Relaxed structures from a DFT study of GaN (P63mc); wurtzite structure, in biaxial tension in (0001)

They can include metastable forms, forms that only their symmetry keeps from distorting, and reference structures, such as a clean host or a free molecule. Many lattices were held, and may come from another functional.

The crystal (GaN), relaxed in r2SCAN with its biaxial tensile strain held at 0.8% and its other strains free:
{"group": "P6_3mc", "cell": {"a": 3.213, "c": 5.172}, "sites": [["Ga", "2b", "1/3", "2/3", 0.9992], ["N", "2b", "1/3", "2/3", 0.3778]]}

The crystal (GaN), relaxed in r2SCAN with its biaxial tensile strain held at 2% and its other strains free:
{"group": "P6_3mc", "cell": {"a": 3.251, "c": 5.141}, "sites": [["Ga", "2b", "1/3", "2/3", 0.9977], ["N", "2b", "1/3", "2/3", 0.3793]]}

The crystal (GaN), relaxed in r2SCAN with its biaxial tensile strain held at 4% and its other strains free:
{"group": "P6_3mc", "cell": {"a": 3.315, "c": 5.094}, "sites": [["Ga", "2b", "1/3", "2/3", 0.9958], ["N", "2b", "1/3", "2/3", 0.3812]]}

The crystal (GaN), relaxed in r2SCAN with its biaxial tensile strain held at 6% and its other strains free:
{"group": "P6_3mc", "cell": {"a": 3.379, "c": 5.047}, "sites": [["Ga", "2b", "1/3", "2/3", 0.994], ["N", "2b", "1/3", "2/3", 0.383]]}

The crystal (GaN), relaxed in r2SCAN with its biaxial tensile strain held at 8% and its other strains free:
{"group": "P6_3mc", "cell": {"a": 3.442, "c": 4.995}, "sites": [["Ga", "2b", "1/3", "2/3", 0.9921], ["N", "2b", "1/3", "2/3", 0.3849]]}

The crystal (GaN), relaxed in r2SCAN with its biaxial tensile strain held at 10% and its other strains free:
{"group": "P6_3mc", "cell": {"a": 3.506, "c": 4.939}, "sites": [["Ga", "2b", "1/3", "2/3", 0.9902], ["N", "2b", "1/3", "2/3", 0.3868]]}

The crystal (GaN), relaxed in r2SCAN with its biaxial tensile strain held at 12% and its other strains free:
{"group": "P6_3mc", "cell": {"a": 3.57, "c": 4.889}, "sites": [["Ga", "2b", "1/3", "2/3", 0.9887], ["N", "2b", "1/3", "2/3", 0.3883]]}

The crystal (GaN), relaxed in r2SCAN with its biaxial tensile strain held at 16% and its other strains free:
{"group": "P6_3mc", "cell": {"a": 3.697, "c": 4.115}, "sites": [["Ga", "2b", "1/3", "2/3", 0.9386], ["N", "2b", "1/3", "2/3", 0.4384]]}

The crystal (GaN), relaxed in r2SCAN with its biaxial tensile strain held at 15% and its other strains free:
{"group": "P6_3mc", "cell": {"a": 3.665, "c": 4.722}, "sites": [["Ga", "2b", "1/3", "2/3", 0.9817], ["N", "2b", "1/3", "2/3", 0.3953]]}

The crystal (GaN), relaxed in r2SCAN with its biaxial tensile strain held at 15.25% and its other strains free:
{"group": "P6_3mc", "cell": {"a": 3.673, "c": 4.686}, "sites": [["Ga", "2b", "1/3", "2/3", 0.9801], ["N", "2b", "1/3", "2/3", 0.3969]]}

The crystal (GaN), relaxed in r2SCAN with its biaxial tensile strain held at 15.25% and its other strains free:
{"group": "P6_3mc", "cell": {"a": 3.673, "c": 4.638}, "sites": [["Ga", "2b", "1/3", "2/3", 0.9774], ["N", "2b", "1/3", "2/3", 0.3996]]}

The crystal (GaN), relaxed in r2SCAN with its biaxial tensile strain held at 14% and its other strains free:
{"group": "P6_3mc", "cell": {"a": 3.634, "c": 4.793}, "sites": [["Ga", "2b", "1/3", "2/3", 0.9849], ["N", "2b", "1/3", "2/3", 0.3921]]}

The crystal (GaN), relaxed in PBEsol with its biaxial tensile strain held at 0.8% and its other strains free:
{"group": "P6_3mc", "cell": {"a": 3.211, "c": 5.17}, "sites": [["Ga", "2b", "1/3", "2/3", 0.9992], ["N", "2b", "1/3", "2/3", 0.3778]]}

The crystal (GaN), relaxed in PBEsol with its biaxial tensile strain held at 2% and its other strains free:
{"group": "P6_3mc", "cell": {"a": 3.249, "c": 5.14}, "sites": [["Ga", "2b", "1/3", "2/3", 0.9977], ["N", "2b", "1/3", "2/3", 0.3793]]}

The crystal (GaN), relaxed in PBEsol with its biaxial tensile strain held at 4% and its other strains free:
{"group": "P6_3mc", "cell": {"a": 3.313, "c": 5.091}, "sites": [["Ga", "2b", "1/3", "2/3", 0.9956], ["N", "2b", "1/3", "2/3", 0.3814]]}

The crystal (GaN), relaxed in PBEsol with its biaxial tensile strain held at 6% and its other strains free:
{"group": "P6_3mc", "cell": {"a": 3.377, "c": 5.042}, "sites": [["Ga", "2b", "1/3", "2/3", 0.9937], ["N", "2b", "1/3", "2/3", 0.3833]]}

The crystal (GaN), relaxed in PBEsol with its biaxial tensile strain held at 8% and its other strains free:
{"group": "P6_3mc", "cell": {"a": 3.441, "c": 4.991}, "sites": [["Ga", "2b", "1/3", "2/3", 0.9919], ["N", "2b", "1/3", "2/3", 0.3851]]}

The crystal (GaN), relaxed in PBEsol with its biaxial tensile strain held at 10% and its other strains free:
{"group": "P6_3mc", "cell": {"a": 3.504, "c": 4.936}, "sites": [["Ga", "2b", "1/3", "2/3", 0.99], ["N", "2b", "1/3", "2/3", 0.387]]}

The crystal (GaN), relaxed in PBEsol with its biaxial tensile strain held at 12% and its other strains free:
{"group": "P6_3mc", "cell": {"a": 3.568, "c": 4.876}, "sites": [["Ga", "2b", "1/3", "2/3", 0.9878], ["N", "2b", "1/3", "2/3", 0.3892]]}

The crystal (GaN), relaxed in PBEsol with its biaxial tensile strain held at 16% and its other strains free:
{"group": "P6_3mc", "cell": {"a": 3.695, "c": 4.129}, "sites": [["Ga", "2b", "1/3", "2/3", 0.9386], ["N", "2b", "1/3", "2/3", 0.4384]]}

The crystal (GaN), relaxed in PBEsol with its biaxial tensile strain held at 15% and its other strains free:
{"group": "P6_3mc", "cell": {"a": 3.664, "c": 4.166}, "sites": [["Ga", "2b", "1/3", "2/3", 0.9388], ["N", "2b", "1/3", "2/3", 0.4382]]}

The crystal (GaN), relaxed in PBEsol with its biaxial tensile strain held at 14.75% and its other strains free:
{"group": "P6_3mc", "cell": {"a": 3.656, "c": 4.691}, "sites": [["Ga", "2b", "1/3", "2/3", 0.9796], ["N", "2b", "1/3", "2/3", 0.3974]]}

The crystal (GaN), relaxed in PBEsol with its biaxial tensile strain held at 14.5% and its other strains free:
{"group": "P6_3mc", "cell": {"a": 3.648, "c": 4.71}, "sites": [["Ga", "2b", "1/3", "2/3", 0.9805], ["N", "2b", "1/3", "2/3", 0.3965]]}

The crystal (GaN), relaxed in PBEsol with its biaxial tensile strain held at 14% and its other strains free:
{"group": "P6_3mc", "cell": {"a": 3.632, "c": 4.758}, "sites": [["Ga", "2b", "1/3", "2/3", 0.9827], ["N", "2b", "1/3", "2/3", 0.3943]]}

The crystal (GaN), relaxed in RPBE with the lattice free:
{"group": "P6_3mc", "cell": {"a": 3.245, "c": 5.286}, "sites": [["Ga", "2b", "1/3", "2/3", 0.0001], ["N", "2b", "1/3", "2/3", 0.3769]]}

The crystal (GaN), relaxed in RPBE with its biaxial tensile strain held at 0.8% and its other strains free:
{"group": "P6_3mc", "cell": {"a": 3.271, "c": 5.267}, "sites": [["Ga", "2b", "1/3", "2/3", 0.9992], ["N", "2b", "1/3", "2/3", 0.3778]]}

The crystal (GaN), relaxed in RPBE with its biaxial tensile strain held at 2% and its other strains free:
{"group": "P6_3mc", "cell": {"a": 3.31, "c": 5.24}, "sites": [["Ga", "2b", "1/3", "2/3", 0.998], ["N", "2b", "1/3", "2/3", 0.379]]}

The crystal (GaN), relaxed in RPBE with its biaxial tensile strain held at 4% and its other strains free:
{"group": "P6_3mc", "cell": {"a": 3.375, "c": 5.195}, "sites": [["Ga", "2b", "1/3", "2/3", 0.9962], ["N", "2b", "1/3", "2/3", 0.3808]]}

The crystal (GaN), relaxed in RPBE with its biaxial tensile strain held at 6% and its other strains free:
{"group": "P6_3mc", "cell": {"a": 3.44, "c": 5.155}, "sites": [["Ga", "2b", "1/3", "2/3", 0.9948], ["N", "2b", "1/3", "2/3", 0.3822]]}

The crystal (GaN), relaxed in RPBE with its biaxial tensile strain held at 8% and its other strains free:
{"group": "P6_3mc", "cell": {"a": 3.505, "c": 5.114}, "sites": [["Ga", "2b", "1/3", "2/3", 0.9937], ["N", "2b", "1/3", "2/3", 0.3833]]}

The crystal (GaN), relaxed in RPBE with its biaxial tensile strain held at 10% and its other strains free:
{"group": "P6_3mc", "cell": {"a": 3.57, "c": 5.073}, "sites": [["Ga", "2b", "1/3", "2/3", 0.9925], ["N", "2b", "1/3", "2/3", 0.3845]]}

The crystal (GaN), relaxed in RPBE with its biaxial tensile strain held at 12% and its other strains free:
{"group": "P6_3mc", "cell": {"a": 3.635, "c": 5.023}, "sites": [["Ga", "2b", "1/3", "2/3", 0.9911], ["N", "2b", "1/3", "2/3", 0.3859]]}

The crystal (GaN), relaxed in RPBE with its biaxial tensile strain held at 14% and its other strains free:
{"group": "P6_3mc", "cell": {"a": 3.7, "c": 4.964}, "sites": [["Ga", "2b", "1/3", "2/3", 0.9892], ["N", "2b", "1/3", "2/3", 0.3878]]}

The crystal (GaN), relaxed in RPBE with its biaxial tensile strain held at 18% and its other strains free:
{"group": "P6_3mc", "cell": {"a": 3.829, "c": 4.133}, "sites": [["Ga", "2b", "1/3", "2/3", 0.9386], ["N", "2b", "1/3", "2/3", 0.4384]]}

The crystal (GaN), relaxed in RPBE with its biaxial tensile strain held at 17% and its other strains free:
{"group": "P6_3mc", "cell": {"a": 3.797, "c": 4.838}, "sites": [["Ga", "2b", "1/3", "2/3", 0.9846], ["N", "2b", "1/3", "2/3", 0.3924]]}

The crystal (GaN), relaxed in RPBE with its biaxial tensile strain held at 17% and its other strains free:
{"group": "P6_3mc", "cell": {"a": 3.797, "c": 4.807}, "sites": [["Ga", "2b", "1/3", "2/3", 0.9831], ["N", "2b", "1/3", "2/3", 0.3939]]}

The crystal (GaN), relaxed in RPBE with its biaxial tensile strain held at 16% and its other strains free:
{"group": "P6_3mc", "cell": {"a": 3.764, "c": 4.878}, "sites": [["Ga", "2b", "1/3", "2/3", 0.9861], ["N", "2b", "1/3", "2/3", 0.3909]]}
